Relaxed structures from a DFT study of Rh (Fm-3m); under a constant hydrostatic tension of 2 GPa, in tension along [100]

They can include metastable forms, forms that only their symmetry keeps from distorting, and reference structures, such as a clean host or a free molecule. Many lattices were held, and may come from another functional.

The crystal (Rh), relaxed in r2SCAN with its tensile strain held at 1% and its other strains free, under a hydrostatic tension of 2 GPa:
{"group": "I4/mmm", "cell": {"a": 2.686, "c": 3.848}, "sites": [["Rh", "2a", 0, 0, 0]]}

The crystal (Rh), relaxed in r2SCAN with its tensile strain held at 2.5% and its other strains free, under a hydrostatic tension of 2 GPa:
{"group": "I4/mmm", "cell": {"a": 2.675, "c": 3.905}, "sites": [["Rh", "2a", 0, 0, 0]]}

The crystal (Rh), relaxed in r2SCAN with its tensile strain held at 5% and its other strains free, under a hydrostatic tension of 2 GPa:
{"group": "I4/mmm", "cell": {"a": 2.658, "c": 4.0}, "sites": [["Rh", "2a", 0, 0, 0]]}

The crystal (Rh), relaxed in r2SCAN with its tensile strain held at 7.5% and its other strains free, under a hydrostatic tension of 2 GPa:
{"group": "I4/mmm", "cell": {"a": 2.642, "c": 4.095}, "sites": [["Rh", "2a", 0, 0, 0]]}

The crystal (Rh), relaxed in r2SCAN with its tensile strain held at 10% and its other strains free, under a hydrostatic tension of 2 GPa:
{"group": "I4/mmm", "cell": {"a": 2.628, "c": 4.19}, "sites": [["Rh", "2a", 0, 0, 0]]}

The crystal (Rh), relaxed in r2SCAN with its tensile strain held at 12.5% and its other strains free, under a hydrostatic tension of 2 GPa:
{"group": "I4/mmm", "cell": {"a": 2.614, "c": 4.286}, "sites": [["Rh", "2a", 0, 0, 0]]}

The crystal (Rh), relaxed in r2SCAN with its tensile strain held at 15% and its other strains free, under a hydrostatic tension of 2 GPa:
{"group": "I4/mmm", "cell": {"a": 2.599, "c": 4.381}, "sites": [["Rh", "2a", 0, 0, 0]]}

The crystal (Rh), relaxed in r2SCAN with its tensile strain held at 17.5% and its other strains free, under a hydrostatic tension of 2 GPa:
{"group": "I4/mmm", "cell": {"a": 2.582, "c": 4.476}, "sites": [["Rh", "2a", 0, 0, 0]]}

The crystal (Rh), relaxed in r2SCAN with its tensile strain held at 20% and its other strains free, under a hydrostatic tension of 2 GPa:
{"group": "I4/mmm", "cell": {"a": 2.568, "c": 4.571}, "sites": [["Rh", "2a", 0, 0, 0]]}

The crystal (Rh), relaxed in r2SCAN with its tensile strain held at 22.5% and its other strains free, under a hydrostatic tension of 2 GPa:
{"group": "I4/mmm", "cell": {"a": 2.556, "c": 4.667}, "sites": [["Rh", "2a", 0, 0, 0]]}

The crystal (Rh), relaxed in r2SCAN with its tensile strain held at 25% and its other strains free, under a hydrostatic tension of 2 GPa:
{"group": "I4/mmm", "cell": {"a": 2.546, "c": 4.762}, "sites": [["Rh", "2a", 0, 0, 0]]}

The crystal (Rh), relaxed in r2SCAN with its tensile strain held at 27.5% and its other strains free, under a hydrostatic tension of 2 GPa:
{"group": "I4/mmm", "cell": {"a": 2.536, "c": 4.857}, "sites": [["Rh", "2a", 0, 0, 0]]}

The crystal (Rh), relaxed in r2SCAN with its tensile strain held at 32.5% and its other strains free, under a hydrostatic tension of 2 GPa:
{"group": "I4/mmm", "cell": {"a": 2.519, "c": 5.048}, "sites": [["Rh", "2a", 0, 0, 0]]}

The crystal (Rh), relaxed in r2SCAN with its tensile strain held at 35% and its other strains free, under a hydrostatic tension of 2 GPa:
{"group": "I4/mmm", "cell": {"a": 2.512, "c": 5.143}, "sites": [["Rh", "2a", 0, 0, 0]]}

The crystal (Rh), relaxed in r2SCAN with its tensile strain held at 30% and its other strains free, under a hydrostatic tension of 2 GPa:
{"group": "I4/mmm", "cell": {"a": 2.528, "c": 4.952}, "sites": [["Rh", "2a", 0, 0, 0]]}

The crystal (Rh), relaxed in PBEsol with its tensile strain held at 1% and its other strains free, under a hydrostatic tension of 2 GPa:
{"group": "I4/mmm", "cell": {"a": 2.671, "c": 3.827}, "sites": [["Rh", "2a", 0, 0, 0]]}

The crystal (Rh), relaxed in PBEsol with its tensile strain held at 2.5% and its other strains free, under a hydrostatic tension of 2 GPa:
{"group": "I4/mmm", "cell": {"a": 2.66, "c": 3.884}, "sites": [["Rh", "2a", 0, 0, 0]]}

The crystal (Rh), relaxed in PBEsol with its tensile strain held at 5% and its other strains free, under a hydrostatic tension of 2 GPa:
{"group": "I4/mmm", "cell": {"a": 2.644, "c": 3.978}, "sites": [["Rh", "2a", 0, 0, 0]]}

The crystal (Rh), relaxed in PBEsol with its tensile strain held at 7.5% and its other strains free, under a hydrostatic tension of 2 GPa:
{"group": "I4/mmm", "cell": {"a": 2.628, "c": 4.073}, "sites": [["Rh", "2a", 0, 0, 0]]}

The crystal (Rh), relaxed in PBEsol with its tensile strain held at 10% and its other strains free, under a hydrostatic tension of 2 GPa:
{"group": "I4/mmm", "cell": {"a": 2.613, "c": 4.168}, "sites": [["Rh", "2a", 0, 0, 0]]}

The crystal (Rh), relaxed in PBEsol with its tensile strain held at 12.5% and its other strains free, under a hydrostatic tension of 2 GPa:
{"group": "I4/mmm", "cell": {"a": 2.6, "c": 4.263}, "sites": [["Rh", "2a", 0, 0, 0]]}

The crystal (Rh), relaxed in PBEsol with its tensile strain held at 15% and its other strains free, under a hydrostatic tension of 2 GPa:
{"group": "I4/mmm", "cell": {"a": 2.584, "c": 4.357}, "sites": [["Rh", "2a", 0, 0, 0]]}

The crystal (Rh), relaxed in PBEsol with its tensile strain held at 17.5% and its other strains free, under a hydrostatic tension of 2 GPa:
{"group": "I4/mmm", "cell": {"a": 2.57, "c": 4.452}, "sites": [["Rh", "2a", 0, 0, 0]]}

The crystal (Rh), relaxed in PBEsol with its tensile strain held at 20% and its other strains free, under a hydrostatic tension of 2 GPa:
{"group": "I4/mmm", "cell": {"a": 2.556, "c": 4.547}, "sites": [["Rh", "2a", 0, 0, 0]]}

The crystal (Rh), relaxed in PBEsol with its tensile strain held at 22.5% and its other strains free, under a hydrostatic tension of 2 GPa:
{"group": "I4/mmm", "cell": {"a": 2.544, "c": 4.641}, "sites": [["Rh", "2a", 0, 0, 0]]}

The crystal (Rh), relaxed in PBEsol with its tensile strain held at 25% and its other strains free, under a hydrostatic tension of 2 GPa:
{"group": "I4/mmm", "cell": {"a": 2.534, "c": 4.736}, "sites": [["Rh", "2a", 0, 0, 0]]}

The crystal (Rh), relaxed in PBEsol with its tensile strain held at 27.5% and its other strains free, under a hydrostatic tension of 2 GPa:
{"group": "I4/mmm", "cell": {"a": 2.525, "c": 4.831}, "sites": [["Rh", "2a", 0, 0, 0]]}

The crystal (Rh), relaxed in PBEsol with its tensile strain held at 32.5% and its other strains free, under a hydrostatic tension of 2 GPa:
{"group": "I4/mmm", "cell": {"a": 2.509, "c": 5.02}, "sites": [["Rh", "2a", 0, 0, 0]]}

The crystal (Rh), relaxed in PBEsol with its tensile strain held at 35% and its other strains free, under a hydrostatic tension of 2 GPa:
{"group": "I4/mmm", "cell": {"a": 2.501, "c": 5.115}, "sites": [["Rh", "2a", 0, 0, 0]]}

The crystal (Rh), relaxed in PBEsol with its tensile strain held at 37.5% and its other strains free, under a hydrostatic tension of 2 GPa:
{"group": "I4/mmm", "cell": {"a": 2.495, "c": 5.21}, "sites": [["Rh", "2a", 0, 0, 0]]}

The crystal (Rh), relaxed in PBEsol with its tensile strain held at 30% and its other strains free, under a hydrostatic tension of 2 GPa:
{"group": "I4/mmm", "cell": {"a": 2.516, "c": 4.926}, "sites": [["Rh", "2a", 0, 0, 0]]}

The crystal (Rh), relaxed in RPBE with its tensile strain held at 1% and its other strains free, under a hydrostatic tension of 2 GPa:
{"group": "I4/mmm", "cell": {"a": 2.725, "c": 3.903}, "sites": [["Rh", "2a", 0, 0, 0]]}

The crystal (Rh), relaxed in RPBE with its tensile strain held at 2.5% and its other strains free, under a hydrostatic tension of 2 GPa:
{"group": "I4/mmm", "cell": {"a": 2.714, "c": 3.961}, "sites": [["Rh", "2a", 0, 0, 0]]}

The crystal (Rh), relaxed in RPBE with its tensile strain held at 5% and its other strains free, under a hydrostatic tension of 2 GPa:
{"group": "I4/mmm", "cell": {"a": 2.697, "c": 4.058}, "sites": [["Rh", "2a", 0, 0, 0]]}

The crystal (Rh), relaxed in RPBE with its tensile strain held at 7.5% and its other strains free, under a hydrostatic tension of 2 GPa:
{"group": "I4/mmm", "cell": {"a": 2.682, "c": 4.154}, "sites": [["Rh", "2a", 0, 0, 0]]}

The crystal (Rh), relaxed in RPBE with its tensile strain held at 10% and its other strains free, under a hydrostatic tension of 2 GPa:
{"group": "I4/mmm", "cell": {"a": 2.668, "c": 4.251}, "sites": [["Rh", "2a", 0, 0, 0]]}

The crystal (Rh), relaxed in RPBE with its tensile strain held at 12.5% and its other strains free, under a hydrostatic tension of 2 GPa:
{"group": "I4/mmm", "cell": {"a": 2.655, "c": 4.347}, "sites": [["Rh", "2a", 0, 0, 0]]}

The crystal (Rh), relaxed in RPBE with its tensile strain held at 15% and its other strains free, under a hydrostatic tension of 2 GPa:
{"group": "I4/mmm", "cell": {"a": 2.64, "c": 4.444}, "sites": [["Rh", "2a", 0, 0, 0]]}

The crystal (Rh), relaxed in RPBE with its tensile strain held at 17.5% and its other strains free, under a hydrostatic tension of 2 GPa:
{"group": "I4/mmm", "cell": {"a": 2.624, "c": 4.541}, "sites": [["Rh", "2a", 0, 0, 0]]}

The crystal (Rh), relaxed in RPBE with its tensile strain held at 20% and its other strains free, under a hydrostatic tension of 2 GPa:
{"group": "I4/mmm", "cell": {"a": 2.61, "c": 4.637}, "sites": [["Rh", "2a", 0, 0, 0]]}

The crystal (Rh), relaxed in RPBE with its tensile strain held at 22.5% and its other strains free, under a hydrostatic tension of 2 GPa:
{"group": "I4/mmm", "cell": {"a": 2.6, "c": 4.734}, "sites": [["Rh", "2a", 0, 0, 0]]}

The crystal (Rh), relaxed in RPBE with its tensile strain held at 25% and its other strains free, under a hydrostatic tension of 2 GPa:
{"group": "I4/mmm", "cell": {"a": 2.589, "c": 4.83}, "sites": [["Rh", "2a", 0, 0, 0]]}

The crystal (Rh), relaxed in RPBE with its tensile strain held at 27.5% and its other strains free, under a hydrostatic tension of 2 GPa:
{"group": "I4/mmm", "cell": {"a": 2.58, "c": 4.927}, "sites": [["Rh", "2a", 0, 0, 0]]}

The crystal (Rh), relaxed in RPBE with its tensile strain held at 32.5% and its other strains free, under a hydrostatic tension of 2 GPa:
{"group": "I4/mmm", "cell": {"a": 2.564, "c": 5.12}, "sites": [["Rh", "2a", 0, 0, 0]]}

The crystal (Rh), relaxed in RPBE with its tensile strain held at 35% and its other strains free, under a hydrostatic tension of 2 GPa:
{"group": "I4/mmm", "cell": {"a": 2.557, "c": 5.217}, "sites": [["Rh", "2a", 0, 0, 0]]}

The crystal (Rh), relaxed in RPBE with its tensile strain held at 30% and its other strains free, under a hydrostatic tension of 2 GPa:
{"group": "I4/mmm", "cell": {"a": 2.572, "c": 5.024}, "sites": [["Rh", "2a", 0, 0, 0]]}
